Relaxed structures from a DFT study of Sn on Mo's site at the 1/2⟨111⟩ edge dislocation in Mo (Im-3m)

They can include metastable forms and reference structures, such as a clean host or a free molecule. Learned potentials proposed many of the starting structures, and made any amorphous part.

The defect in the dipole's cell (Mo608Sn), relaxed in PBEsol with the first 427 atoms held:
609
Lattice="39.4671 0 0 0.48 30.9928 -2.5555 0 0 7.6665" pbc="T T T"
Mo 0.737 15.525 -1.279
Mo 3.352 15.666 -1.283
Mo 16.553 15.688 -1.271
Mo 5.978 15.79 -1.285
Mo 13.926 15.808 -1.269
Mo 8.623 15.868 -1.281
Mo 11.278 15.875 -1.274
Mo 29.684 19.533 -1.282
Mo 27.104 19.623 -1.289
Mo 32.266 19.604 -1.273
Mo 24.531 19.795 -1.278
Mo 34.839 19.768 -1.281
Mo 37.435 19.928 -1.289
Mo 21.933 19.953 -1.27
Mo 0.596 20.058 -1.292
Mo 19.305 20.083 -1.265
Mo 3.249 20.169 -1.292
Mo 16.651 20.191 -1.264
Mo 5.921 20.255 -1.288
Mo 8.605 20.305 -1.281
Mo 11.294 20.31 -1.274
Mo 13.979 20.27 -1.267
Mo 27.971 24.166 -1.327
Mo 25.057 24.304 -1.307
Mo 22.265 24.427 -1.293
Mo 37.087 24.398 -1.264
Mo 19.516 24.539 -1.283
Mo 39.84 24.508 -1.276
Mo 3.116 24.606 -1.279
Mo 16.776 24.633 -1.279
Mo 5.853 24.684 -1.278
Mo 8.585 24.732 -1.278
Mo 11.314 24.739 -1.277
Mo 14.043 24.704 -1.277
Mo 28.253 28.445 -1.284
Mo 31.094 28.434 -1.273
Mo 33.944 28.545 -1.273
Mo 25.401 28.574 -1.285
Mo 22.545 28.731 -1.287
Mo 36.798 28.696 -1.271
Mo 39.632 28.833 -1.274
Mo 19.711 28.874 -1.284
Mo 2.982 28.958 -1.275
Mo 16.897 29.002 -1.282
Mo 5.782 29.067 -1.276
Mo 8.563 29.141 -1.276
Mo 14.105 29.103 -1.283
Mo 11.332 29.156 -1.281
Mo 31.349 24.154 -1.236
Mo 34.287 24.279 -1.249
Mo 7.921 9.15 -0.061
Mo 0.536 0.027 -0.001
Mo 17.433 0.123 -0.001
Mo 3.369 0.162 -0.002
Mo 6.193 0.287 -0.003
Mo 14.602 0.259 -0.001
Mo 8.998 0.365 -0.001
Mo 11.792 0.355 -0.001
Mo 37.024 4.211 -0.005
Mo 0.342 4.321 -0.009
Mo 3.151 4.448 -0.015
Mo 6.005 4.602 -0.018
Mo 14.806 4.567 0.015
Mo 11.882 4.737 0
Mo 8.942 4.756 -0.001
Mo 36.887 8.604 0.007
Mo 39.581 8.703 0.005
Mo 2.783 8.817 0
Mo 5.402 8.957 -0.021
Mo 10.372 9.237 0.008
Mo 36.768 13.08 0.011
Mo 39.395 13.207 0.009
Mo 2.541 13.349 0.006
Mo 5.145 13.5 0.004
Mo 7.76 13.626 0.002
Mo 13.021 13.609 -0.001
Mo 10.391 13.67 0
Mo 34.056 17.456 -0.006
Mo 36.662 17.604 -0.008
Mo 39.271 17.75 -0.011
Mo 2.426 17.883 -0.013
Mo 18.353 17.864 0.012
Mo 5.066 17.995 -0.012
Mo 15.719 17.981 0.014
Mo 7.724 18.072 -0.007
Mo 10.396 18.096 0.002
Mo 13.065 18.064 0.01
Mo 28.889 21.777 -0.039
Mo 31.322 21.8 0.047
Mo 26.404 21.953 -0.046
Mo 33.816 21.99 0.031
Mo 23.836 22.123 -0.01
Mo 36.407 22.143 0.001
Mo 21.19 22.253 0.002
Mo 39.064 22.264 -0.007
Mo 2.286 22.367 -0.008
Mo 15.813 22.448 0.007
Mo 18.508 22.36 0.006
Mo 4.986 22.452 -0.007
Mo 7.693 22.509 -0.004
Mo 10.401 22.529 0.001
Mo 13.109 22.507 0.004
Mo 30.154 26.221 -0.002
Mo 27.205 26.314 -0.014
Mo 33.105 26.345 0.016
Mo 24.314 26.489 -0.017
Mo 35.979 26.508 0.014
Mo 21.483 26.634 -0.013
Mo 38.8 26.642 0.008
Mo 2.124 26.756 0.004
Mo 18.688 26.756 -0.007
Mo 4.898 26.854 0.002
Mo 7.657 26.924 0.001
Mo 10.407 26.95 0
Mo 13.156 26.926 -0.003
Mo 15.914 26.857 -0.004
Mo 32.944 30.681 0
Mo 35.763 30.797 -0.001
Mo 38.594 30.931 -0.001
Mo 12.836 9.119 0.058
Mo 4.847 6.682 1.25
Mo 7.726 6.818 1.226
Mo 26.007 24.257 1.242
Mo 36.157 2.006 1.274
Mo 38.969 2.127 1.272
Mo 2.33 2.26 1.269
Mo 5.179 2.408 1.269
Mo 8.033 2.543 1.271
Mo 13.721 2.477 1.281
Mo 10.875 2.571 1.279
Mo 36.044 6.367 1.277
Mo 38.785 6.46 1.275
Mo 2.066 6.567 1.267
Mo 14.068 6.742 1.31
Mo 11.056 6.852 1.3
Mo 35.934 10.801 1.29
Mo 38.594 10.906 1.29
Mo 1.764 11.03 1.288
Mo 4.369 11.178 1.281
Mo 6.945 11.353 1.271
Mo 12.107 11.42 1.286
Mo 9.524 11.462 1.274
Mo 35.846 15.293 1.283
Mo 38.463 15.43 1.279
Mo 1.608 15.573 1.275
Mo 4.225 15.71 1.271
Mo 6.857 15.822 1.271
Mo 14.804 15.772 1.287
Mo 9.509 15.879 1.276
Mo 12.163 15.86 1.284
Mo 30.546 19.54 1.279
Mo 27.963 19.579 1.267
Mo 25.39 19.734 1.272
Mo 33.125 19.651 1.282
Mo 35.701 19.825 1.271
Mo 22.803 19.905 1.283
Mo 20.184 20.042 1.288
Mo 38.308 19.973 1.265
Mo 1.477 20.097 1.264
Mo 4.138 20.201 1.263
Mo 14.872 20.248 1.29
Mo 17.538 20.157 1.291
Mo 6.814 20.276 1.27
Mo 9.502 20.311 1.276
Mo 12.19 20.302 1.284
Mo 29.027 24.149 1.255
Mo 32.351 24.185 1.327
Mo 35.228 24.321 1.302
Mo 23.188 24.387 1.257
Mo 38.007 24.436 1.286
Mo 1.288 24.542 1.279
Mo 20.43 24.503 1.27
Mo 4.029 24.635 1.277
Mo 17.689 24.604 1.276
Mo 6.765 24.704 1.276
Mo 9.495 24.739 1.278
Mo 12.223 24.732 1.278
Mo 14.953 24.684 1.278
Mo 29.2 28.429 1.274
Mo 26.354 28.522 1.272
Mo 32.042 28.46 1.282
Mo 34.896 28.595 1.284
Mo 23.495 28.68 1.269
Mo 37.745 28.743 1.284
Mo 20.653 28.828 1.27
Mo 1.106 28.876 1.282
Mo 3.917 28.997 1.28
Mo 17.833 28.961 1.272
Mo 6.712 29.097 1.28
Mo 12.255 29.145 1.275
Mo 15.033 29.074 1.272
Mo 9.486 29.154 1.278
Mo 37.95 4.246 2.55
Mo 1.275 4.361 2.545
Mo 4.096 4.495 2.539
Mo 6.971 4.659 2.537
Mo 6.254 9.014 2.521
Mo 8.748 9.203 2.507
Mo 34.926 17.504 2.549
Mo 37.531 17.654 2.547
Mo 0.676 17.796 2.544
Mo 3.303 17.923 2.542
Mo 5.95 18.025 2.544
Mo 29.695 21.763 2.547
Mo 27.233 21.879 2.495
Mo 24.703 22.072 2.538
Mo 0.491 22.3 2.548
Mo 3.185 22.398 2.547
Mo 5.887 22.475 2.549
Mo 25.269 26.432 2.539
Mo 22.421 26.589 2.541
Mo 19.617 26.718 2.547
Mo 1.48 0.072 2.554
Mo 4.312 0.206 2.554
Mo 15.544 0.216 2.554
Mo 7.13 0.321 2.553
Mo 12.727 0.331 2.556
Mo 9.93 0.373 2.554
Mo 35.176 4.148 2.552
Mo 12.871 4.684 2.567
Mo 9.923 4.78 2.555
Mo 37.787 8.635 2.562
Mo 1.008 8.739 2.56
Mo 3.665 8.86 2.552
Mo 13.665 9.045 2.599
Mo 11.18 9.222 2.593
Mo 37.646 13.12 2.566
Mo 0.801 13.253 2.564
Mo 3.409 13.399 2.561
Mo 6.015 13.547 2.559
Mo 13.892 13.569 2.553
Mo 8.635 13.652 2.557
Mo 11.269 13.661 2.556
Mo 32.312 17.377 2.552
Mo 19.227 17.82 2.566
Mo 16.6 17.945 2.569
Mo 13.952 18.041 2.567
Mo 8.614 18.086 2.55
Mo 11.287 18.092 2.56
Mo 32.148 21.854 2.614
Mo 34.668 22.046 2.574
Mo 22.076 22.214 2.556
Mo 37.289 22.186 2.553
Mo 19.405 22.326 2.561
Mo 16.712 22.421 2.562
Mo 8.596 22.52 2.553
Mo 11.304 22.526 2.557
Mo 14.012 22.491 2.56
Mo 31.135 26.246 2.554
Mo 28.195 26.261 2.554
Mo 34.071 26.401 2.572
Mo 36.924 26.555 2.568
Mo 39.732 26.682 2.562
Mo 3.05 26.791 2.558
Mo 16.837 26.826 2.55
Mo 5.819 26.882 2.557
Mo 8.574 26.938 2.556
Mo 11.323 26.948 2.554
Mo 14.074 26.907 2.552
Mo 33.881 30.716 2.556
Mo 36.706 30.841 2.555
Mo 39.539 30.976 2.555
Mo 34.292 1.935 3.829
Mo 37.092 2.045 3.829
Mo 0.443 2.17 3.827
Mo 3.277 2.308 3.824
Mo 14.674 2.425 3.839
Mo 6.132 2.458 3.825
Mo 8.98 2.568 3.826
Mo 11.822 2.555 3.837
Mo 36.957 6.397 3.832
Mo 0.233 6.494 3.828
Mo 2.987 6.605 3.816
Mo 5.788 6.724 3.801
Mo 8.73 6.847 3.791
Mo 36.823 10.834 3.845
Mo 39.476 10.945 3.845
Mo 2.636 11.076 3.842
Mo 5.231 11.236 3.833
Mo 7.805 11.399 3.826
Mo 12.967 11.376 3.841
Mo 10.387 11.468 3.835
Mo 34.094 15.213 3.839
Mo 36.719 15.337 3.837
Mo 39.334 15.478 3.833
Mo 2.48 15.62 3.828
Mo 15.679 15.732 3.841
Mo 5.101 15.752 3.825
Mo 7.739 15.848 3.828
Mo 13.045 15.837 3.841
Mo 10.394 15.881 3.835
Mo 28.822 19.548 3.825
Mo 31.406 19.565 3.838
Mo 26.245 19.673 3.825
Mo 33.982 19.707 3.835
Mo 23.668 19.852 3.836
Mo 36.566 19.879 3.825
Mo 21.06 19.999 3.843
Mo 39.184 20.016 3.82
Mo 2.362 20.134 3.819
Mo 18.423 20.121 3.846
Mo 5.028 20.23 3.821
Mo 15.762 20.221 3.846
Mo 7.709 20.293 3.827
Mo 10.398 20.313 3.834
Mo 13.085 20.288 3.841
Mo 30.25 24.149 3.846
Mo 26.979 24.205 3.786
Mo 24.119 24.346 3.808
Mo 21.346 24.466 3.824
Mo 38.925 24.473 3.838
Mo 2.202 24.575 3.833
Mo 18.602 24.572 3.83
Mo 4.942 24.661 3.832
Mo 7.675 24.72 3.832
Mo 10.405 24.741 3.833
Mo 13.133 24.72 3.833
Mo 15.864 24.66 3.832
Mo 30.148 28.426 3.835
Mo 27.305 28.478 3.828
Mo 32.991 28.498 3.837
Mo 24.448 28.627 3.825
Mo 35.848 28.646 3.84
Mo 21.598 28.781 3.825
Mo 38.689 28.789 3.839
Mo 2.045 28.918 3.836
Mo 18.771 28.919 3.827
Mo 4.851 29.034 3.835
Mo 15.964 29.04 3.828
Mo 7.638 29.122 3.835
Mo 13.179 29.128 3.829
Mo 10.409 29.159 3.832
Mo 12.106 6.833 3.881
Mo 33.33 24.232 3.87
Mo 36.161 24.359 3.853
Mo 2.425 0.117 5.11
Mo 5.254 0.248 5.109
Mo 16.488 0.17 5.109
Mo 8.065 0.348 5.109
Mo 13.663 0.298 5.111
Mo 10.86 0.369 5.109
Mo 36.099 4.179 5.106
Mo 38.878 4.283 5.103
Mo 2.211 4.403 5.099
Mo 5.047 4.546 5.093
Mo 13.843 4.626 5.127
Mo 7.948 4.712 5.099
Mo 10.895 4.772 5.108
Mo 38.685 8.668 5.117
Mo 1.898 8.776 5.114
Mo 4.54 8.907 5.101
Mo 7.095 9.082 5.061
Mo 9.574 9.234 5.087
Mo 35.888 13.042 5.121
Mo 38.521 13.163 5.121
Mo 1.672 13.3 5.119
Mo 4.277 13.45 5.115
Mo 14.762 13.523 5.107
Mo 6.886 13.59 5.114
Mo 12.146 13.64 5.111
Mo 9.513 13.667 5.112
Mo 33.185 17.413 5.106
Mo 35.794 17.554 5.105
Mo 38.4 17.703 5.101
Mo 1.55 17.84 5.099
Mo 17.478 17.906 5.124
Mo 4.184 17.96 5.098
Mo 14.837 18.013 5.123
Mo 6.836 18.051 5.101
Mo 9.504 18.094 5.109
Mo 12.177 18.081 5.118
Mo 28.059 21.819 5.053
Mo 30.495 21.768 5.135
Mo 25.558 22.018 5.081
Mo 35.532 22.096 5.119
Mo 22.958 22.17 5.108
Mo 38.174 22.226 5.106
Mo 1.388 22.334 5.103
Mo 20.299 22.291 5.116
Mo 4.085 22.426 5.103
Mo 17.611 22.392 5.118
Mo 6.79 22.494 5.105
Mo 9.499 22.527 5.11
Mo 12.207 22.519 5.113
Mo 14.913 22.471 5.117
Mo 29.181 26.228 5.112
Mo 32.129 26.291 5.121
Mo 26.233 26.372 5.093
Mo 23.365 26.541 5.095
Mo 35.029 26.457 5.126
Mo 37.864 26.6 5.121
Mo 1.196 26.72 5.116
Mo 20.548 26.677 5.101
Mo 3.974 26.824 5.113
Mo 17.761 26.792 5.105
Mo 6.739 26.905 5.112
Mo 9.491 26.947 5.111
Mo 12.239 26.94 5.108
Mo 14.993 26.884 5.107
Mo 32.009 30.654 5.112
Mo 34.821 30.755 5.111
Mo 37.65 30.886 5.111
Mo 12.011 9.179 5.168
Mo 32.975 21.922 5.159
Mo 6.746 6.771 6.35
Mo 35.223 1.969 6.385
Mo 38.03 2.085 6.383
Mo 1.385 2.214 6.382
Mo 4.227 2.357 6.38
Mo 15.628 2.372 6.396
Mo 7.084 2.505 6.384
Mo 12.77 2.521 6.391
Mo 9.927 2.575 6.386
Mo 37.871 6.428 6.387
Mo 1.149 6.53 6.381
Mo 3.913 6.644 6.367
Mo 13.098 6.794 6.433
Mo 9.837 6.851 6.375
Mo 37.71 10.868 6.401
Mo 0.888 10.987 6.401
Mo 3.505 11.125 6.396
Mo 6.089 11.297 6.385
Mo 13.826 11.325 6.396
Mo 8.665 11.438 6.381
Mo 11.248 11.452 6.396
Mo 34.971 15.251 6.394
Mo 37.592 15.383 6.391
Mo 19.164 15.55 -1.276
Mo 26.006 4.081 0.007
Mo 28.747 4.057 -0.002
Mo 31.503 4.06 -0.001
Mo 34.255 4.12 -0.004
Mo 23.233 4.163 0.009
Mo 20.456 4.278 0.007
Mo 17.652 4.409 0.012
Mo 28.778 8.474 0.015
Mo 31.482 8.482 -0.001
Mo 34.187 8.527 0.006
Mo 23.365 8.579 -0.028
Mo 20.66 8.674 -0.002
Mo 17.994 8.784 -0.005
Mo 15.364 8.926 0.018
Mo 28.781 12.904 -0.008
Mo 31.461 12.919 0.004
Mo 26.125 12.97 -0.009
Mo 34.122 12.978 0.009
Mo 23.468 13.063 -0.014
Mo 20.842 13.182 -0.013
Mo 18.231 13.321 -0.009
Mo 15.63 13.475 -0.004
Mo 28.803 17.34 -0.001
Mo 26.178 17.435 -0.001
Mo 31.437 17.351 -0.003
Mo 23.573 17.577 0.003
Mo 20.967 17.732 0.007
Mo 30.148 30.624 0
Mo 27.349 30.666 -0.002
Mo 24.531 30.778 0.001
Mo 21.696 30.923 -0.002
Mo 26.095 8.506 0.057
Mo 27.825 1.845 1.277
Mo 30.59 1.846 1.275
Mo 25.04 1.925 1.282
Mo 33.365 1.903 1.274
Mo 22.235 2.028 1.285
Mo 19.42 2.169 1.285
Mo 16.577 2.317 1.284
Mo 25.121 6.299 1.279
Mo 27.864 6.26 1.275
Mo 30.583 6.26 1.276
Mo 33.312 6.297 1.277
Mo 22.373 6.389 1.281
Mo 19.64 6.494 1.284
Mo 16.883 6.611 1.296
Mo 27.893 10.707 1.268
Mo 30.575 10.692 1.275
Mo 33.261 10.727 1.285
Mo 25.2 10.77 1.263
Mo 22.523 10.852 1.264
Mo 19.883 10.958 1.266
Mo 17.265 11.095 1.27
Mo 14.68 11.264 1.281
Mo 27.914 15.15 1.268
Mo 30.565 15.124 1.276
Mo 25.268 15.227 1.267
Mo 33.216 15.182 1.283
Mo 22.643 15.365 1.272
Mo 20.034 15.5 1.277
Mo 17.424 15.644 1.284
Mo 29.68 8.472 2.549
Mo 21.557 8.64 2.531
Mo 24.227 8.554 2.487
Mo 27.011 12.946 2.541
Mo 24.347 13.031 2.535
Mo 21.722 13.13 2.543
Mo 19.099 13.274 2.545
Mo 18.377 0.074 2.554
Mo 29.67 4.047 2.554
Mo 24.154 4.133 2.556
Mo 26.922 4.064 2.554
Mo 32.419 4.077 2.553
Mo 21.393 4.248 2.564
Mo 18.587 4.362 2.565
Mo 15.761 4.51 2.571
Mo 26.959 8.494 2.57
Mo 32.381 8.493 2.56
Mo 35.092 8.55 2.56
Mo 18.878 8.746 2.552
Mo 16.234 8.875 2.562
Mo 29.679 12.908 2.553
Mo 32.35 12.932 2.561
Mo 35.007 13.009 2.566
Mo 16.497 13.423 2.551
Mo 29.683 17.335 2.554
Mo 27.052 17.392 2.554
Mo 24.441 17.53 2.558
Mo 21.839 17.679 2.56
Mo 28.284 30.643 2.554
Mo 31.075 30.636 2.556
Mo 25.473 30.738 2.554
Mo 22.641 30.874 2.555
Mo 28.743 1.843 3.833
Mo 25.971 1.893 3.836
Mo 31.514 1.858 3.83
Mo 23.174 1.993 3.838
Mo 20.358 2.122 3.84
Mo 17.528 2.267 3.84
Mo 26.059 6.233 3.801
Mo 28.774 6.254 3.827
Mo 31.492 6.269 3.834
Mo 34.223 6.317 3.832
Mo 23.302 6.373 3.838
Mo 20.547 6.453 3.831
Mo 17.807 6.573 3.847
Mo 28.791 10.698 3.823
Mo 31.471 10.697 3.837
Mo 34.154 10.749 3.842
Mo 23.421 10.807 3.819
Mo 26.114 10.79 3.787
Mo 20.758 10.926 3.815
Mo 18.135 11.044 3.825
Mo 15.537 11.205 3.83
Mo 28.794 15.126 3.827
Mo 31.451 15.136 3.834
Mo 26.147 15.195 3.822
Mo 23.517 15.315 3.824
Mo 20.902 15.455 3.831
Mo 18.294 15.596 3.837
Mo 15.013 6.693 3.859
Mo 19.325 0.027 5.108
Mo 25.081 4.096 5.114
Mo 27.844 4.05 5.116
Mo 30.586 4.051 5.11
Mo 33.338 4.096 5.108
Mo 22.306 4.199 5.112
Mo 19.524 4.32 5.119
Mo 16.708 4.457 5.125
Sn 25.163 8.526 5.106
Mo 27.946 8.481 5.117
Mo 30.586 8.474 5.113
Mo 33.294 8.508 5.114
Mo 22.384 8.612 5.093
Mo 35.986 8.576 5.118
Mo 19.762 8.708 5.102
Mo 17.103 8.828 5.113
Mo 14.513 8.982 5.138
Mo 27.901 12.929 5.105
Mo 30.57 12.909 5.112
Mo 25.234 13.005 5.096
Mo 33.238 12.952 5.119
Mo 22.587 13.107 5.093
Mo 19.969 13.227 5.099
Mo 17.363 13.372 5.104
Mo 30.558 17.334 5.11
Mo 27.926 17.361 5.109
Mo 25.309 17.477 5.112
Mo 22.705 17.63 5.116
Mo 20.099 17.773 5.119
Mo 29.214 30.631 5.112
Mo 26.411 30.696 5.108
Mo 23.586 30.826 5.111
Mo 20.747 30.968 5.11
Mo 29.67 1.838 6.387
Mo 26.898 1.868 6.391
Mo 32.437 1.879 6.385
Mo 24.109 1.956 6.393
Mo 21.303 2.079 6.394
Mo 18.474 2.216 6.396
Mo 24.183 6.279 6.424
Mo 26.94 6.283 6.385
Mo 29.682 6.251 6.393
Mo 32.4 6.282 6.386
Mo 35.136 6.34 6.389
Mo 21.459 6.421 6.396
Mo 18.725 6.533 6.395
Mo 15.953 6.652 6.412
Mo 26.982 10.706 6.375
Mo 29.683 10.697 6.391
Mo 32.365 10.708 6.391
Mo 24.287 10.841 6.403
Mo 35.048 10.775 6.4
Mo 21.636 10.886 6.378
Mo 19.007 11 6.375
Mo 16.4 11.147 6.385
Mo 29.682 15.123 6.384
Mo 27.029 15.167 6.379
Mo 32.334 15.155 6.392
Mo 24.391 15.271 6.379
Mo 21.775 15.403 6.384

The defect in the perfect supercell (Mo215Sn), relaxed in PBEsol with the first 40 atoms held:
216
Lattice="21.6841 0 0 10.8421 19.9182 3.8332 0 0 7.6665" pbc="T T T"
Mo 13.553 0 0
Mo 14.456 0 2.556
Mo 14.456 8.853 2.556
Mo 9.035 13.279 2.556
Mo 11.746 13.279 2.556
Mo 14.456 13.279 2.556
Mo 17.167 13.279 2.556
Mo 13.553 2.213 3.833
Mo 13.553 6.639 3.833
Mo 13.553 11.066 3.833
Mo 21.684 15.492 3.833
Mo 24.395 15.492 3.833
Mo 27.105 15.492 3.833
Mo 12.649 0 5.111
Mo 12.649 8.853 5.111
Mo 9.939 13.279 5.111
Mo 12.649 13.279 5.111
Mo 15.36 13.279 5.111
Mo 18.07 13.279 5.111
Mo 23.491 17.705 5.111
Mo 26.202 17.705 5.111
Mo 11.746 11.066 6.389
Mo 14.456 11.066 6.389
Mo 19.877 15.492 6.389
Mo 22.588 15.492 6.389
Mo 25.298 15.492 6.389
Mo 28.009 15.492 6.389
Mo 13.553 8.853 7.667
Mo 10.842 13.279 7.667
Mo 13.553 13.279 7.667
Mo 16.263 13.279 7.667
Mo 24.395 17.705 7.667
Mo 12.649 11.066 8.944
Mo 15.36 11.066 8.944
Mo 20.781 15.492 8.944
Mo 23.491 15.492 8.944
Mo 26.202 15.492 8.944
Mo 28.912 15.492 8.944
Mo 22.588 17.705 10.222
Mo 25.298 17.705 10.222
Mo 10.844 -0.001 0.001
Mo 16.261 0 -0.001
Mo 1.782 2.151 1.312
Mo 4.513 2.22 1.274
Mo 7.24 2.202 1.284
Mo 9.94 2.214 1.276
Mo 12.652 2.211 1.279
Mo 15.356 2.212 1.279
Mo 18.067 2.212 1.276
Mo 20.767 2.205 1.282
Mo 7.239 6.647 1.284
Mo 12.652 6.641 1.278
Mo 15.357 6.641 1.278
Mo 20.766 6.647 1.282
Mo 23.467 6.699 1.312
Mo 22.59 4.426 2.535
Mo 6.32 0.004 2.555
Mo 11.746 0 2.554
Mo 3.648 4.425 2.62
Mo 6.332 4.428 2.572
Mo 9.038 4.425 2.555
Mo 11.748 4.426 2.556
Mo 14.454 4.426 2.556
Mo 17.166 4.427 2.554
Mo 19.869 4.427 2.56
Mo 6.321 8.848 2.553
Mo 9.038 8.856 2.557
Mo 11.747 8.853 2.555
Mo 17.165 8.855 2.556
Mo 19.875 8.858 2.554
Mo 22.582 8.863 2.558
Mo 25.304 8.864 2.561
Mo 22.587 13.28 2.556
Mo 28.009 13.279 2.556
Mo 2.709 2.194 3.834
Mo 5.434 2.203 3.832
Mo 8.136 2.211 3.832
Mo 10.845 2.213 3.833
Mo 16.261 2.213 3.834
Mo 18.97 2.211 3.835
Mo 21.672 2.204 3.835
Mo 5.434 6.649 3.832
Mo 8.136 6.642 3.832
Mo 10.845 6.64 3.833
Mo 16.26 6.64 3.833
Mo 18.97 6.642 3.835
Mo 21.671 6.65 3.834
Mo 24.396 6.659 3.833
Mo 8.133 11.067 3.833
Mo 10.844 11.066 3.834
Mo 16.261 11.066 3.833
Mo 18.973 11.068 3.834
Mo 21.68 11.076 3.837
Mo 24.394 11.065 3.833
Mo 27.11 11.075 3.831
Mo 10.842 15.49 3.834
Mo 13.554 15.491 3.834
Mo 16.264 15.49 3.835
Mo 18.974 15.492 3.835
Mo 29.816 15.492 3.832
Mo 13.553 19.9 3.834
Mo 16.27 19.908 3.839
Mo 18.977 19.916 3.834
Mo 29.813 19.915 3.833
Mo 23.458 4.428 5.047
Mo 9.941 -0.002 5.111
Mo 15.359 0 5.112
Mo 20.785 0.005 5.114
Mo 4.516 4.427 5.131
Mo 7.237 4.426 5.107
Mo 9.939 4.426 5.113
Mo 12.652 4.426 5.111
Mo 15.358 4.426 5.11
Mo 18.067 4.428 5.112
Mo 20.773 4.425 5.095
Mo 20.785 8.848 5.112
Mo 7.231 8.857 5.112
Mo 9.942 8.855 5.111
Mo 15.36 8.853 5.112
Mo 18.066 8.857 5.108
Mo 23.484 8.865 5.105
Mo 26.208 8.864 5.108
Mo 7.23 13.281 5.112
Mo 20.78 13.279 5.11
Mo 23.493 13.284 5.111
Mo 26.202 13.281 5.111
Mo 9.938 17.703 5.112
Mo 12.649 17.703 5.113
Mo 15.363 17.701 5.11
Mo 18.075 17.702 5.111
Mo 20.782 17.703 5.111
Mo 28.91 17.703 5.111
Mo 3.638 2.154 6.355
Mo 6.34 2.206 6.385
Mo 9.038 2.212 6.39
Mo 11.749 2.212 6.388
Mo 14.453 2.211 6.388
Mo 17.165 2.214 6.391
Mo 19.866 2.206 6.383
Mo 22.591 2.217 6.394
Mo 6.339 6.648 6.385
Mo 9.039 6.64 6.391
Mo 11.749 6.641 6.388
Mo 14.453 6.642 6.388
Mo 17.165 6.639 6.39
Mo 22.592 6.633 6.392
Mo 19.865 6.651 6.382
Mo 25.323 6.702 6.354
Mo 6.326 11.068 6.388
Mo 9.037 11.068 6.389
Mo 17.166 11.068 6.389
Mo 19.872 11.069 6.389
Mo 22.585 11.07 6.39
Mo 25.299 11.068 6.387
Mo 9.033 15.49 6.388
Mo 11.746 15.49 6.389
Mo 14.455 15.487 6.389
Mo 17.167 15.492 6.39
Mo 11.74 19.907 6.392
Mo 14.464 19.906 6.395
Mo 19.881 19.914 6.392
Mo 28.006 19.916 6.389
Mo 30.716 19.914 6.389
Sn 2.711 4.426 7.667
Mo 5.5 4.426 7.675
Mo 8.143 4.426 7.67
Mo 10.851 4.426 7.667
Mo 13.553 4.426 7.667
Mo 16.254 4.427 7.666
Mo 18.963 4.427 7.664
Mo 21.605 4.427 7.659
Mo 5.429 8.863 7.67
Mo 8.134 8.856 7.667
Mo 10.844 8.853 7.667
Mo 16.261 8.854 7.666
Mo 18.971 8.855 7.666
Mo 21.677 8.863 7.661
Mo 24.394 8.871 7.666
Mo 8.132 13.279 7.668
Mo 18.974 13.279 7.665
Mo 21.684 13.281 7.665
Mo 24.394 13.28 7.666
Mo 27.106 13.281 7.666
Mo 10.838 17.696 7.669
Mo 13.553 17.706 7.667
Mo 16.268 17.695 7.663
Mo 18.975 17.703 7.666
Mo 21.686 17.705 7.667
Mo 27.104 17.705 7.666
Mo 29.815 17.704 7.667
Mo 4.514 6.636 8.939
Mo 9.941 6.639 8.943
Mo 18.067 6.641 8.944
Mo 7.232 11.069 8.944
Mo 9.941 11.067 8.945
Mo 18.068 11.068 8.945
Mo 20.78 11.067 8.945
Mo 23.49 11.069 8.945
Mo 26.204 11.07 8.944
Mo 9.939 15.492 8.944
Mo 12.65 15.487 8.947
Mo 15.361 15.491 8.944
Mo 18.072 15.489 8.946
Mo 12.644 19.907 8.939
Mo 15.365 19.908 8.942
Mo 18.072 19.913 8.946
Mo 28.909 19.915 8.943
Mo 19.875 13.282 10.22
Mo 25.298 13.284 10.22
Mo 11.744 17.701 10.223
Mo 14.457 17.702 10.221
Mo 17.167 17.704 10.221
Mo 19.88 17.703 10.222
Mo 28.007 17.704 10.222
Mo 30.715 17.701 10.223
Mo 32.518 19.908 11.497
